Relaxed structures from a DFT study of these cases:
- the reaction C-H* + RuO4 → C-(RuO4·H)* at a full inhibitor layer of butylphosphonic acid (bound by BuPO3H2 + OH* → PC4H10O3* + H2O; 0.7 per nm²) on methylated amorphous SiO2 (a model of SiOCH), with 2.8 Si-CH3 and 1.4 OH per nm²
- the reaction [C4H9O3P]H* + RuO4 → [C4H9O3P]ORuO2(OH)* at a full inhibitor layer of butylphosphonic acid (bound by BuPO3H2 + OH* → PC4H10O3* + H2O; 0.7 per nm²) on methylated amorphous SiO2 (a model of SiOCH), with 2.8 Si-CH3 and 1.4 OH per nm²
- RuO4 adsorbed on a full inhibitor layer of butylphosphonic acid (bound by BuPO3H2 + OH* → PC4H10O3* + H2O; 0.7 per nm²) on methylated amorphous SiO2 (a model of SiOCH), with 2.8 Si-CH3 and 1.4 OH per nm²

They can include metastable forms and reference structures, such as a clean host or a free molecule. Learned potentials proposed many of the starting structures, and made any amorphous part.

A slab (C8H29O62PRuSi29), relaxed in r2SCAN+rVV10 with the first 34 atoms held:
130
Lattice="12.0481 0 0 -0.1842 12.0409 0 0 0 27.5" pbc="T T F"
H 6.495 8.504 6
H 1.397 2.37 6.221
H 5.891 4.253 6.189
H 11.44 11.547 6.235
O 0.269 11.591 6.618
O 0.771 2.226 6.933
O 8.161 3.645 7.092
H 10.633 4.226 7.212
Si 6.606 3.958 7.436
Si 6.571 8.685 7.449
Si 0.771 0.764 7.654
O 7.192 10.182 7.743
H 2.94 4.14 7.884
Si 9.444 3.98 8.027
O 5.941 2.668 8.148
O 7.549 7.546 8.092
O 5.076 8.57 8.086
O 2.237 0.405 8.21
O 6.488 5.182 8.481
O 9.145 0.083 8.704
O 11.695 0.874 8.784
O 9.067 5.368 8.81
O 3.884 10.753 8.875
O 9.703 2.679 8.951
Si 7.654 6.183 8.968
Si 7.948 10.878 9
Si 3.326 0.06 9.347
Si 10.2 1.178 9.301
Si 4.285 9.267 9.312
O 8.806 9.659 9.647
O 2.968 8.441 9.835
O 6.863 11.426 10.101
O 5.329 9.28 10.562
O 2.308 11.819 10.685
Si 3.012 4.295 9.332
O 2.995 5.889 9.476
O 4.474 1.165 9.661
Si 5.365 2.516 9.668
O 4.384 3.749 9.989
O 1.805 3.58 10.15
O 7.301 6.463 10.512
Si 2.84 7.025 10.584
O 6.538 2.636 10.806
O 10.313 1.08 10.906
Si 9.206 9.485 11.217
O 1.393 6.793 11.291
O 11.73 3.234 11.543
O 10.683 10.018 11.51
O 4.129 7.032 11.582
Si 1.301 3.295 11.665
O 9.018 7.968 11.715
Si 7.089 11.471 11.716
Si 10.466 2.32 11.932
O 9.047 3.154 11.88
Si 7.675 7.091 11.943
Si 4.974 8.395 11.917
Si 7.578 2.42 12.033
Si 2.006 0.284 12.136
O 7.929 0.854 12.062
O 8.174 10.356 12.097
O 1.983 1.924 12.231
O 0.3 11.855 12.295
O 6.414 7.961 12.514
O 1.657 4.567 12.637
Si 1.127 6.112 12.747
O 5.863 11.285 12.75
Si 11.462 10.619 12.796
O 4.014 9.237 12.892
O 7.993 5.95 13.016
O 2.765 11.569 13.203
O 0.348 9.384 13.261
O 10.757 1.813 13.434
O 11.669 6.126 13.366
O 7.068 2.779 13.534
O 1.908 7.138 13.743
H 9.23 3.916 13.753
O 10.393 11.236 13.882
Si 3.359 10.269 13.962
Si 1.153 8.475 14.331
Si 5.945 11.276 14.415
Si 10.269 0.682 14.476
H 3.055 3.725 14.476
O 9.17 4.308 14.635
Si 8.479 5.791 14.562
H 4.683 3.118 14.72
H 8.248 10.367 14.722
O 8.735 1.002 14.809
H 6.995 9.136 14.754
O 6.191 0.762 14.931
Si 7.355 1.884 14.904
Si 11.256 6.536 14.928
O 9.665 6.861 14.926
O 2.352 9.389 14.898
O 4.511 10.755 14.96
C 7.241 10.152 15.069
C 3.753 3.363 15.233
O 0.963 11.708 15.236
H 3.063 1.319 15.283
H 6.211 5.44 15.404
O 0.03 7.909 15.355
C 7.063 6.053 15.703
H 6.755 7.101 15.662
H 1.148 2.832 15.8
O 11.06 0.877 15.904
H 3.946 4.193 15.92
H 11.314 4.277 15.912
C 3.178 2.161 15.969
C 11.751 5.247 16.139
H 0.791 5.161 16.15
H 7.225 10.182 16.161
P 0.352 0.167 16.367
C 7.266 2.779 16.502
C 1.83 2.506 16.592
H 6.369 3.393 16.572
H 8.141 3.396 16.689
H 7.317 5.822 16.739
O 2.636 6.928 16.687
H 3.871 1.827 16.75
H 11.437 5.547 17.142
O 4.603 8.811 17.113
H 7.203 2.013 17.278
H 1.954 3.37 17.254
O 11.661 11.081 17.344
C 1.175 1.375 17.395
H 0.219 10.327 17.392
Ru 3.163 8.17 17.691
O 1.979 9.369 17.827
H 1.922 0.834 17.986
H 0.429 1.758 18.097
O 3.446 7.531 19.221

A slab (C8H29O62PRuSi29), relaxed in r2SCAN+rVV10 with the first 34 atoms held:
130
Lattice="12.0481 0 0 -0.1842 12.0409 0 0 0 27.5" pbc="T T F"
H 6.495 8.504 6
H 1.397 2.37 6.221
H 5.891 4.253 6.189
H 11.44 11.547 6.235
O 0.269 11.591 6.618
O 0.771 2.226 6.933
O 8.161 3.645 7.092
H 10.633 4.226 7.212
Si 6.606 3.958 7.436
Si 6.571 8.685 7.449
Si 0.771 0.764 7.654
O 7.192 10.182 7.743
H 2.94 4.14 7.884
Si 9.444 3.98 8.027
O 5.941 2.668 8.148
O 7.549 7.546 8.092
O 5.076 8.57 8.086
O 2.237 0.405 8.21
O 6.488 5.182 8.481
O 9.145 0.083 8.704
O 11.695 0.874 8.784
O 9.067 5.368 8.81
O 3.884 10.753 8.875
O 9.703 2.679 8.951
Si 7.654 6.183 8.968
Si 7.948 10.878 9
Si 3.326 0.06 9.347
Si 10.2 1.178 9.301
Si 4.285 9.267 9.312
O 8.806 9.659 9.647
O 2.968 8.441 9.835
O 6.863 11.426 10.101
O 5.329 9.28 10.562
O 2.308 11.819 10.685
Si 3.011 4.294 9.333
O 2.991 5.888 9.478
O 4.475 1.165 9.66
Si 5.365 2.516 9.668
O 4.384 3.748 9.989
O 1.805 3.58 10.155
O 7.301 6.464 10.512
Si 2.844 7.026 10.585
O 6.541 2.635 10.804
O 10.313 1.079 10.906
Si 9.203 9.486 11.217
O 1.401 6.802 11.299
O 11.729 3.233 11.545
O 10.677 10.025 11.506
O 4.136 7.029 11.579
Si 1.3 3.294 11.669
O 9.02 7.968 11.717
Si 7.086 11.47 11.714
Si 10.468 2.316 11.936
O 9.047 3.149 11.888
Si 7.677 7.09 11.943
Si 4.975 8.396 11.919
Si 7.576 2.417 12.033
Si 2.008 0.28 12.14
O 7.926 0.851 12.065
O 8.166 10.351 12.098
O 1.978 1.921 12.234
O 0.304 11.84 12.291
O 6.416 7.958 12.516
O 1.651 4.569 12.641
Si 1.126 6.116 12.749
O 5.853 11.285 12.741
Si 11.457 10.614 12.797
O 4.01 9.229 12.895
O 8.002 5.945 13.011
O 2.78 11.57 13.199
O 11.657 6.14 13.345
O 0.313 9.362 13.272
O 10.764 1.807 13.437
O 7.06 2.778 13.532
H 9.23 3.894 13.737
O 1.897 7.13 13.766
O 10.383 11.231 13.884
Si 3.352 10.263 13.967
Si 1.143 8.475 14.345
Si 5.933 11.276 14.405
Si 10.268 0.681 14.48
H 3.011 3.687 14.522
O 9.176 4.285 14.62
Si 8.48 5.764 14.555
H 4.647 3.087 14.731
H 7.015 9.142 14.749
H 8.249 10.397 14.725
O 8.732 1.005 14.806
O 6.186 0.76 14.926
Si 7.35 1.883 14.9
Si 11.262 6.519 14.918
O 9.665 6.832 14.943
O 2.323 9.412 14.891
O 4.514 10.738 14.962
C 7.243 10.164 15.058
O 0.92 11.76 15.152
H 3.049 1.282 15.319
C 3.726 3.328 15.264
H 6.201 5.416 15.359
O 0.017 7.898 15.368
H 6.741 7.068 15.646
C 7.051 6.021 15.682
H 11.375 4.233 15.812
O 11.041 0.85 15.922
H 1.146 2.804 15.883
H 3.932 4.157 15.949
C 3.173 2.12 16.008
H 0.849 5.125 16.034
C 11.808 5.199 16.07
H 7.196 10.209 16.15
P 0.361 0.144 16.347
C 7.258 2.775 16.501
H 6.356 3.381 16.574
C 1.834 2.453 16.658
H 8.129 3.396 16.69
H 7.281 5.771 16.718
H 3.883 1.786 16.774
O 9.719 9.224 16.779
H 11.429 10.252 16.894
H 11.527 5.443 17.097
H 7.201 2.005 17.275
H 1.964 3.294 17.346
O 11.809 11.022 17.345
C 1.185 1.297 17.429
H 1.932 0.728 17.99
O 9.501 6.766 18.009
O 7.38 8.521 18.021
H 0.443 1.656 18.147
Ru 9.055 8.388 18.085
O 9.624 9.06 19.517

A slab (C8H29O62PRuSi29), relaxed in r2SCAN+rVV10 with the first 34 atoms held:
130
Lattice="12.0481 0 0 -0.1842 12.0409 0 0 0 27.5" pbc="T T F"
H 6.495 8.504 6
H 1.397 2.37 6.221
H 5.891 4.253 6.189
H 11.44 11.547 6.235
O 0.269 11.591 6.618
O 0.771 2.226 6.933
O 8.161 3.645 7.092
H 10.633 4.226 7.212
Si 6.606 3.958 7.436
Si 6.571 8.685 7.449
Si 0.771 0.764 7.654
O 7.192 10.182 7.743
H 2.94 4.14 7.884
Si 9.444 3.98 8.027
O 5.941 2.668 8.148
O 7.549 7.546 8.092
O 5.076 8.57 8.086
O 2.237 0.405 8.21
O 6.488 5.182 8.481
O 9.145 0.083 8.704
O 11.695 0.874 8.784
O 9.067 5.368 8.81
O 3.884 10.753 8.875
O 9.703 2.679 8.951
Si 7.654 6.183 8.968
Si 7.948 10.878 9
Si 3.326 0.06 9.347
Si 10.2 1.178 9.301
Si 4.285 9.267 9.312
O 8.806 9.659 9.647
O 2.968 8.441 9.835
O 6.863 11.426 10.101
O 5.329 9.28 10.562
O 2.308 11.819 10.685
Si 3.004 4.295 9.335
O 2.986 5.889 9.48
O 4.474 1.165 9.662
Si 5.363 2.519 9.667
O 4.378 3.748 9.988
O 1.798 3.587 10.162
O 7.31 6.463 10.516
Si 2.845 7.027 10.589
O 6.539 2.647 10.8
O 10.311 1.077 10.907
Si 9.215 9.487 11.212
O 1.407 6.802 11.313
O 10.698 10.013 11.482
O 11.729 3.225 11.565
O 4.14 7.03 11.579
Si 1.3 3.295 11.678
O 9.025 7.973 11.719
Si 7.092 11.469 11.713
Si 10.464 2.308 11.945
O 9.048 3.149 11.89
Si 7.684 7.094 11.948
Si 4.981 8.395 11.917
Si 7.571 2.427 12.032
Si 2.011 0.285 12.139
O 7.911 0.859 12.061
O 8.19 10.366 12.09
O 1.987 1.924 12.235
O 0.307 11.847 12.294
O 6.422 7.965 12.515
O 1.652 4.566 12.655
O 5.866 11.261 12.746
Si 1.131 6.114 12.763
Si 11.468 10.606 12.778
O 4.011 9.235 12.884
O 8.01 5.96 13.027
O 0.344 9.362 13.243
O 2.779 11.58 13.209
O 10.748 1.786 13.445
O 11.665 6.152 13.366
O 7.054 2.793 13.528
H 9.23 3.91 13.752
O 1.906 7.124 13.782
O 10.368 11.204 13.847
Si 3.359 10.266 13.956
Si 1.158 8.482 14.332
Si 5.949 11.277 14.408
Si 10.232 0.643 14.462
O 9.184 4.303 14.635
Si 8.487 5.783 14.574
H 8.239 10.324 14.61
O 8.696 0.978 14.773
H 2.822 3.537 14.808
O 6.154 0.772 14.898
Si 7.331 1.881 14.889
Si 11.268 6.547 14.935
H 6.965 9.144 14.876
O 2.345 9.405 14.885
H 4.469 2.974 15.04
O 9.674 6.85 14.961
O 4.521 10.733 14.962
C 7.265 10.176 15.067
O 0.869 11.655 15.177
H 6.216 5.426 15.405
O 0.016 7.946 15.364
H 2.897 1.134 15.563
C 3.535 3.189 15.56
C 7.068 6.035 15.711
H 6.755 7.08 15.681
O 10.982 0.765 15.918
H 11.367 4.283 15.869
H 0.858 5.147 16.067
C 11.819 5.245 16.107
H 7.357 10.315 16.147
H 0.977 2.66 16.188
C 3.002 1.954 16.276
H 3.711 4.014 16.257
P 0.054 11.997 16.352
C 7.259 2.754 16.498
H 6.373 3.383 16.581
H 8.145 3.352 16.695
H 7.316 5.794 16.745
H 11.628 9.913 16.667
C 1.654 2.235 16.936
H 3.72 1.615 17.034
O 4.921 8.698 17.026
H 11.55 5.512 17.131
O 11.56 10.742 17.165
H 7.181 1.974 17.26
O 2.878 10.498 17.548
C 0.991 1.009 17.58
H 1.776 3.008 17.701
O 5.516 11.318 17.704
Ru 4.448 10.034 17.933
H 1.719 0.406 18.127
H 0.206 1.298 18.284
O 4.483 9.605 19.561

A slab (C8H29O58PSi29), relaxed in r2SCAN+rVV10 with the first 34 atoms held:
125
Lattice="12.0481 0 0 -0.1842 12.0409 0 0 0 25" pbc="T T F"
H 6.495 8.504 6
H 1.397 2.37 6.221
H 5.891 4.253 6.189
H 11.44 11.547 6.235
O 0.269 11.591 6.618
O 0.771 2.226 6.933
O 8.161 3.645 7.092
H 10.633 4.226 7.212
Si 6.606 3.958 7.436
Si 6.571 8.685 7.449
Si 0.771 0.764 7.654
O 7.192 10.182 7.744
H 2.94 4.14 7.884
Si 9.444 3.98 8.027
O 5.941 2.668 8.148
O 7.549 7.546 8.092
O 5.076 8.57 8.086
O 2.237 0.405 8.21
O 6.488 5.182 8.481
O 9.145 0.083 8.704
O 11.695 0.874 8.784
O 9.067 5.368 8.81
O 3.884 10.753 8.875
O 9.703 2.679 8.951
Si 7.654 6.183 8.968
Si 7.948 10.878 9.001
Si 3.326 0.06 9.347
Si 10.2 1.178 9.301
Si 4.285 9.267 9.312
O 8.806 9.659 9.647
O 2.968 8.441 9.835
O 6.863 11.426 10.101
O 5.329 9.28 10.562
O 2.308 11.819 10.685
Si 3.016 4.3 9.331
O 3.004 5.894 9.474
O 4.47 1.165 9.661
Si 5.364 2.515 9.667
O 4.386 3.749 9.989
O 1.806 3.593 10.149
O 7.302 6.462 10.513
Si 2.842 7.026 10.586
O 6.534 2.619 10.806
O 10.327 1.097 10.905
Si 9.205 9.478 11.213
O 1.4 6.797 11.295
O 11.723 3.278 11.528
O 10.683 10.02 11.485
O 4.132 7.031 11.584
Si 1.296 3.32 11.664
O 9.019 7.964 11.717
Si 7.097 11.469 11.714
Si 10.464 2.355 11.915
O 9.031 3.164 11.873
Si 7.674 7.088 11.948
Si 4.972 8.397 11.914
Si 7.572 2.411 12.034
Si 2.001 0.286 12.136
O 7.946 0.848 12.063
O 8.172 10.345 12.094
O 1.95 1.924 12.211
O 0.311 11.825 12.354
O 6.411 7.961 12.516
O 1.678 4.579 12.641
O 5.868 11.287 12.745
Si 1.14 6.129 12.761
Si 11.426 10.598 12.802
O 3.996 9.259 12.857
O 7.995 5.951 13.024
O 0.248 9.349 13.323
O 2.733 11.608 13.264
O 10.766 1.855 13.415
O 11.673 6.103 13.353
O 7.046 2.755 13.53
H 9.207 3.894 13.758
O 1.893 7.174 13.757
O 10.337 11.268 13.829
Si 3.357 10.266 13.956
Si 10.285 0.714 14.444
H 3.271 3.464 14.417
Si 1.11 8.49 14.399
Si 5.966 11.249 14.409
H 3.925 1.831 14.585
O 9.118 4.268 14.644
Si 8.473 5.772 14.572
H 7.085 9.12 14.661
O 8.77 1.051 14.841
H 8.282 10.403 14.753
Si 7.358 1.886 14.912
Si 11.277 6.462 14.932
O 2.313 9.447 14.876
O 4.531 10.723 14.945
O 6.236 0.722 14.951
H 1.443 1.85 14.979
O 9.685 6.801 14.951
C 7.272 10.125 15.043
C 3.438 2.647 15.121
H 6.177 5.522 15.39
O 0.044 7.809 15.408
H 11.448 4.124 15.705
C 7.061 6.078 15.707
H 6.812 7.141 15.685
O 11.201 0.881 15.793
C 2.135 2.187 15.757
H 4.136 2.995 15.888
O 0.144 10.653 16.044
H 0.819 5.098 16.149
C 11.778 5.099 16.061
H 7.207 10.097 16.134
H 1.644 3.031 16.25
H 2.727 0.177 16.304
C 7.22 2.798 16.497
H 6.378 3.488 16.496
H 8.127 3.346 16.739
H 7.293 5.813 16.739
P 11.723 11.86 16.735
C 2.352 1.084 16.787
H 11.369 5.26 17.061
H 7.037 2.053 17.275
H 3.137 1.404 17.481
C 1.107 0.745 17.617
H 10.399 10.61 17.839
O 10.603 11.552 17.838
H 0.645 1.647 18.03
H 1.376 0.104 18.462

A slab (C8H29O62PRuSi29), relaxed in r2SCAN+rVV10 with the first 34 atoms held:
130
Lattice="12.0481 0 0 -0.1842 12.0409 0 0 0 27.5" pbc="T T F"
H 6.495 8.504 6
H 1.397 2.37 6.221
H 5.891 4.253 6.189
H 11.44 11.547 6.235
O 0.269 11.591 6.618
O 0.771 2.226 6.933
O 8.161 3.645 7.092
H 10.633 4.226 7.212
Si 6.606 3.958 7.436
Si 6.571 8.685 7.449
Si 0.771 0.764 7.654
O 7.192 10.182 7.743
H 2.94 4.14 7.884
Si 9.444 3.98 8.027
O 5.941 2.668 8.148
O 7.549 7.546 8.092
O 5.076 8.57 8.086
O 2.237 0.405 8.21
O 6.488 5.182 8.481
O 9.145 0.083 8.704
O 11.695 0.874 8.784
O 9.067 5.368 8.81
O 3.884 10.753 8.875
O 9.703 2.679 8.951
Si 7.654 6.183 8.968
Si 7.948 10.878 9
Si 3.326 0.06 9.347
Si 10.2 1.178 9.301
Si 4.285 9.267 9.312
O 8.806 9.659 9.647
O 2.968 8.441 9.835
O 6.863 11.426 10.101
O 5.329 9.28 10.562
O 2.308 11.819 10.685
Si 3.015 4.304 9.33
O 3.001 5.897 9.478
O 4.472 1.165 9.66
Si 5.363 2.515 9.67
O 4.385 3.751 9.988
O 1.801 3.596 10.138
O 7.298 6.454 10.513
Si 2.829 7.028 10.589
O 6.522 2.611 10.826
O 10.328 1.101 10.903
Si 9.188 9.477 11.222
O 1.386 6.803 11.296
O 11.713 3.287 11.509
O 10.656 10.029 11.519
O 4.115 7.036 11.594
Si 1.286 3.325 11.651
O 9.004 7.961 11.722
Si 7.1 11.489 11.707
Si 10.456 2.366 11.902
O 9.024 3.178 11.856
Si 7.668 7.072 11.949
Si 4.964 8.395 11.913
Si 7.58 2.409 12.041
Si 1.986 0.29 12.129
O 7.98 0.851 12.051
O 8.137 10.334 12.105
O 1.939 1.928 12.191
O 0.293 11.84 12.332
O 6.402 7.947 12.508
O 1.664 4.583 12.63
O 5.856 11.363 12.736
Si 1.124 6.131 12.763
Si 11.431 10.609 12.818
O 4.021 9.282 12.863
O 7.979 5.937 13.027
O 0.279 9.369 13.311
O 2.709 11.603 13.258
O 10.747 1.88 13.406
O 11.663 6.104 13.363
O 7.072 2.713 13.554
H 9.273 3.928 13.759
O 1.886 7.171 13.756
O 10.366 11.284 13.868
Si 3.343 10.271 13.957
H 3.472 3.571 14.106
H 4.032 1.9 14.24
H 7.165 9.182 14.201
Si 1.114 8.493 14.398
Si 5.936 11.28 14.387
Si 10.35 0.742 14.472
O 9.115 4.269 14.648
Si 8.461 5.772 14.58
H 1.585 2.072 14.83
C 3.636 2.748 14.802
O 8.811 1.009 14.886
Si 7.413 1.886 14.95
Si 11.258 6.486 14.94
O 9.665 6.821 14.924
O 2.332 9.426 14.879
C 7.218 10.007 14.918
H 8.261 10.334 14.893
O 4.515 10.768 14.936
O 6.311 0.694 15.035
H 6.189 5.467 15.443
O 0.023 7.842 15.392
C 2.362 2.372 15.543
H 4.408 3.055 15.512
C 7.059 6.064 15.723
H 6.773 7.118 15.677
O 11.266 0.99 15.792
H 11.446 4.157 15.754
O 0.305 10.851 15.996
H 2.908 0.345 16.064
H 1.967 3.251 16.062
C 11.749 5.145 16.098
H 0.786 5.164 16.222
O 6.826 9.423 16.17
H 8.258 11.591 16.391
C 7.3 2.788 16.54
C 2.595 1.266 16.564
H 6.436 3.448 16.583
P 0.072 0.006 16.74
H 8.197 3.362 16.756
H 7.323 5.844 16.758
H 11.307 5.32 17.082
H 3.432 1.557 17.207
H 7.174 2.029 17.317
O 8.5 11.287 17.282
C 1.389 0.982 17.458
H 0.951 1.906 17.848
Ru 7.598 9.716 17.842
H 10.077 11.601 17.774
O 11.008 11.837 17.995
O 8.676 8.454 18.072
H 1.69 0.388 18.327
O 6.402 10.205 18.906

A slab (C8H29O62PRuSi29), relaxed in r2SCAN+rVV10 with the first 34 atoms held:
130
Lattice="12.0481 0 0 -0.1842 12.0409 0 0 0 27.5" pbc="T T F"
H 6.495 8.504 6
H 1.397 2.37 6.221
H 5.891 4.253 6.189
H 11.44 11.547 6.235
O 0.269 11.591 6.618
O 0.771 2.226 6.933
O 8.161 3.645 7.092
H 10.633 4.226 7.212
Si 6.606 3.958 7.436
Si 6.571 8.685 7.449
Si 0.771 0.764 7.654
O 7.192 10.182 7.743
H 2.94 4.14 7.884
Si 9.444 3.98 8.027
O 5.941 2.668 8.148
O 7.549 7.546 8.092
O 5.076 8.57 8.086
O 2.237 0.405 8.21
O 6.488 5.182 8.481
O 9.145 0.083 8.704
O 11.695 0.874 8.784
O 9.067 5.368 8.81
O 3.884 10.753 8.875
O 9.703 2.679 8.951
Si 7.654 6.183 8.968
Si 7.948 10.878 9
Si 3.326 0.06 9.347
Si 10.2 1.178 9.301
Si 4.285 9.267 9.312
O 8.806 9.659 9.647
O 2.968 8.441 9.835
O 6.863 11.426 10.101
O 5.329 9.28 10.562
O 2.308 11.819 10.685
Si 3.007 4.299 9.331
O 2.989 5.892 9.475
O 4.471 1.167 9.662
Si 5.361 2.52 9.666
O 4.378 3.75 9.987
O 1.799 3.588 10.153
O 7.308 6.465 10.515
Si 2.844 7.026 10.587
O 6.534 2.647 10.8
O 10.313 1.081 10.906
Si 9.209 9.489 11.215
O 1.404 6.797 11.306
O 11.724 3.241 11.543
O 10.689 10.022 11.5
O 4.139 7.027 11.577
Si 1.295 3.302 11.667
O 9.02 7.975 11.72
Si 7.089 11.473 11.715
Si 10.458 2.327 11.927
O 9.04 3.159 11.873
Si 7.679 7.093 11.949
Si 4.977 8.395 11.913
Si 7.567 2.431 12.031
Si 2.005 0.284 12.138
O 7.912 0.864 12.058
O 8.19 10.373 12.095
O 1.973 1.924 12.227
O 0.303 11.85 12.324
O 6.416 7.965 12.515
O 1.654 4.565 12.65
O 5.864 11.262 12.741
Si 1.13 6.115 12.76
Si 11.456 10.608 12.798
O 3.995 9.243 12.859
O 8.004 5.957 13.024
O 2.737 11.586 13.245
O 0.323 9.371 13.28
O 10.75 1.812 13.426
O 11.664 6.139 13.358
O 7.055 2.802 13.525
H 9.221 3.907 13.741
O 1.903 7.131 13.771
O 10.396 11.234 13.891
Si 3.361 10.259 13.953
Si 1.15 8.477 14.354
Si 5.95 11.274 14.411
Si 10.239 0.685 14.458
H 2.769 3.22 14.612
O 9.182 4.296 14.625
Si 8.484 5.777 14.571
H 8.257 10.371 14.697
O 8.704 0.999 14.772
H 7.001 9.149 14.812
O 6.157 0.777 14.874
Si 7.328 1.89 14.89
H 4.424 2.68 14.906
Si 11.265 6.526 14.931
O 2.344 9.405 14.881
O 4.519 10.737 14.944
O 9.673 6.839 14.954
C 7.26 10.176 15.078
C 3.499 2.991 15.389
H 6.224 5.397 15.414
O 0.023 7.905 15.374
O 0.884 11.525 15.609
H 2.835 0.979 15.688
C 7.066 6.023 15.71
H 6.742 7.065 15.665
H 11.367 4.243 15.827
O 11.02 0.9 15.886
H 3.683 3.897 15.974
H 0.844 5.128 16.072
C 11.802 5.206 16.09
H 1.025 2.732 16.153
H 7.261 10.261 16.167
C 2.972 1.883 16.287
C 7.246 2.751 16.502
P 0.126 0.076 16.582
H 6.325 3.323 16.614
H 8.102 3.392 16.691
H 7.32 5.8 16.746
H 2.48 11.317 16.723
C 1.658 2.317 16.941
H 11.51 5.452 17.114
H 11.452 10.139 17.204
O 3.983 1.682 17.286
H 7.224 1.957 17.254
O 2.962 11 17.512
O 11.237 11.042 17.474
H 1.889 3.142 17.622
C 0.861 1.25 17.706
O 5.734 11.673 17.816
Ru 4.38 0.141 18.271
H 0.055 1.717 18.278
H 1.478 0.699 18.419
O 3.825 0.452 19.826
